Relaxed surfaces of TaNiB (Pnma)

Miller indices refer to the conventional cell with roughly a = 5.8 Å, b = 3.3 Å, c = 6.8 Å. A slab's termination, or an adsorbate's site, needn't be the most stable one. Unless it was free, the lattice is the bulk crystal's, which may come from another functional.

A (001) slab (8 B, 8 Ni and 8 Ta atoms), relaxed in r2SCAN:
24
Lattice="3.3046 0 0 0 5.826 0 0 0 27.6435" pbc="T T F"
Ni 0.826 0.806 7.609
B 0.826 4.436 8.092
Ta 2.478 2.83 8.247
Ta 2.478 5.63 9.209
B 0.826 1.579 9.605
Ni 0.826 3.719 10.114
Ni 2.478 2.087 10.801
B 2.478 4.303 11.292
Ta 0.826 0.174 11.629
Ta 0.826 3.082 12.625
B 2.478 1.379 12.973
Ni 2.478 5.003 13.44
Ni 0.826 0.823 14.203
B 0.826 4.447 14.67
Ta 2.478 2.744 15.019
Ta 2.478 5.652 16.014
B 0.826 1.523 16.351
Ni 0.826 3.739 16.843
Ni 2.478 2.107 17.53
B 2.478 4.247 18.039
Ta 0.826 0.196 18.434
Ta 0.826 2.996 19.396
B 2.478 1.39 19.551
Ni 2.478 5.02 20.034
